Relaxed structures: Pnnm FeAs2(101) on Fm-3m MgO(100)

1 cell of FeAs2(101) on 4 of MgO(100), with [10-1] along [011]; the film is strained by −0.6% and −0.9% in the plane and +0.3% along its normal. The learned potential PET-MAD placed the film on the substrate, for up to three pairs of terminations. DFT then relaxed up to 6 Å on each side of the interface, with the rest of the substrate held and the rest of the film rigid, and the same atoms of each slab alone.

The interface (36 As, 18 Fe, 36 Mg and 36 O atoms), relaxed in r2SCAN+rVV10:
126
Lattice="5.9181 0 0 0 5.9181 0 0 0 53.76" pbc="T T F"
Mg 2.956 0 6.815
Mg 5.915 0 6.815
O 1.477 1.479 6.799
O 4.436 1.479 6.799
Mg 2.956 2.959 6.815
Mg 5.915 2.959 6.815
O 1.477 4.438 6.799
O 4.436 4.438 6.799
O 2.956 -0.001 8.922
O 5.915 -0.001 8.922
Mg 1.477 1.479 8.903
Mg 4.436 1.479 8.903
O 2.956 2.958 8.922
O 5.915 2.958 8.922
Mg 1.477 4.438 8.903
Mg 4.436 4.438 8.903
Mg 2.957 0 10.998
Mg 5.916 0 10.998
O 1.478 1.479 11.015
O 4.437 1.479 11.015
Mg 2.957 2.959 10.998
Mg 5.916 2.959 10.998
O 1.478 4.438 11.015
O 4.437 4.438 11.015
O 0 0 13.098
O 2.959 0 13.098
Mg 1.48 1.48 13.098
Mg 4.439 1.48 13.098
O 0 2.959 13.098
O 2.959 2.959 13.098
Mg 1.48 4.439 13.098
Mg 4.439 4.439 13.098
Mg 0 0 15.191
Mg 2.959 0 15.191
O 1.48 1.48 15.191
O 4.439 1.48 15.191
Mg 0 2.959 15.191
Mg 2.959 2.959 15.191
O 1.48 4.439 15.191
O 4.439 4.439 15.191
O 0 0 17.283
O 2.959 0 17.283
Mg 1.48 1.48 17.283
Mg 4.439 1.48 17.283
O 0 2.959 17.283
O 2.959 2.959 17.283
Mg 1.48 4.439 17.283
Mg 4.439 4.439 17.283
Mg 0.001 0 19.383
Mg 2.96 0 19.383
O 1.48 1.48 19.383
O 4.44 1.48 19.382
Mg 0.001 2.959 19.382
Mg 2.96 2.959 19.382
O 1.481 4.438 19.382
O 4.439 4.438 19.383
O 2.962 0.001 21.484
Mg 1.481 1.487 21.486
Mg 4.441 1.483 21.479
O 0.001 2.96 21.485
O 2.96 2.959 21.485
Mg 1.482 4.436 21.479
Mg 4.44 4.431 21.486
O 0.002 5.917 21.484
Mg 2.974 0.005 23.573
O 1.48 1.497 23.598
O 4.438 1.472 23.588
Mg 2.956 2.961 23.617
Mg 5.915 2.957 23.618
O 1.478 4.446 23.587
O 4.439 4.422 23.6
Mg 0.015 5.913 23.573
As 4.916 0.67 26.182
As 1.955 5.258 26.182
Fe 1.123 1.417 26.509
Fe 4.081 4.51 26.507
As 3.23 2.337 26.8
As 0.271 3.59 26.801
As 0.376 0.67 28.561
As 3.333 5.257 28.559
Fe 2.534 1.497 28.969
Fe 5.492 4.43 28.969
As 4.661 2.305 29.426
As 1.701 3.621 29.428
As 1.754 0.67 31.046
As 4.709 5.259 31.041
Fe 3.896 1.485 31.497
Fe 0.939 4.442 31.498
As 0.123 2.295 31.947
As 3.094 3.636 31.949
As 3.114 0.67 33.566
As 0.152 5.259 33.562
Fe 5.257 1.485 34.017
Fe 2.3 4.442 34.018
As 1.484 2.295 34.467
As 4.455 3.636 34.469
As 4.474 0.67 36.087
As 1.512 5.259 36.082
Fe 0.699 1.485 36.537
Fe 3.66 4.442 36.538
As 2.844 2.295 36.987
As 5.815 3.636 36.99
As 5.835 0.67 38.607
As 2.873 5.259 38.602
Fe 2.06 1.485 39.058
Fe 5.021 4.442 39.058
As 4.205 2.295 39.508
As 1.258 3.636 39.51
As 1.277 0.67 41.127
As 4.233 5.259 41.122
Fe 3.42 1.485 41.578
Fe 0.463 4.442 41.579
As 5.565 2.295 42.028
As 2.618 3.636 42.03
As 2.67 0.657 43.663
As 5.632 5.272 43.662
Fe 4.78 1.473 44.07
Fe 1.825 4.455 44.072
As 1.02 2.3 44.509
As 3.985 3.629 44.512
As 4.116 0.65 46.375
As 1.159 5.28 46.377
Fe 0.311 1.542 46.525
Fe 3.271 4.389 46.527
As 2.398 2.348 46.958
As 5.356 3.584 46.962

The strained slab of Pnnm FeAs2(101) alone (36 As and 18 Fe atoms), relaxed in r2SCAN+rVV10:
54
Lattice="5.9181 0 0 0 5.9181 0 0 0 34.56" pbc="T T F"
As 4.96 0.633 6.826
As 2.001 5.296 6.825
Fe 1.131 1.413 7.298
Fe 4.091 4.515 7.298
As 3.247 2.316 7.519
As 0.288 3.613 7.518
As 0.397 0.659 9.301
As 3.355 5.269 9.3
Fe 2.564 1.499 9.723
Fe 5.523 4.429 9.722
As 4.682 2.305 10.161
As 1.724 3.622 10.163
As 1.774 0.669 11.79
As 4.73 5.259 11.785
Fe 3.917 1.484 12.241
Fe 0.96 4.442 12.241
As 0.143 2.295 12.691
As 3.114 3.636 12.693
As 3.134 0.669 14.31
As 0.172 5.259 14.305
Fe 5.277 1.484 14.761
Fe 2.32 4.442 14.762
As 1.504 2.295 15.211
As 4.475 3.636 15.213
As 4.495 0.669 16.83
As 1.533 5.259 16.826
Fe 0.72 1.484 17.281
Fe 3.681 4.442 17.282
As 2.864 2.295 17.731
As 5.835 3.636 17.733
As 2.893 5.259 19.346
As 5.855 0.669 19.351
Fe 2.08 1.484 19.801
Fe 5.041 4.442 19.802
As 4.225 2.295 20.251
As 1.278 3.636 20.254
As 1.298 0.669 21.871
As 4.254 5.259 21.866
Fe 3.441 1.484 22.322
Fe 0.484 4.442 22.322
As 5.585 2.295 22.771
As 2.638 3.636 22.774
As 2.69 0.656 24.407
As 5.653 5.271 24.406
Fe 4.801 1.473 24.814
Fe 1.846 4.455 24.815
As 1.04 2.3 25.253
As 4.005 3.629 25.255
As 4.136 0.65 27.119
As 1.179 5.28 27.121
Fe 0.331 1.542 27.268
Fe 3.291 4.389 27.27
As 2.418 2.347 27.701
As 5.377 3.584 27.706
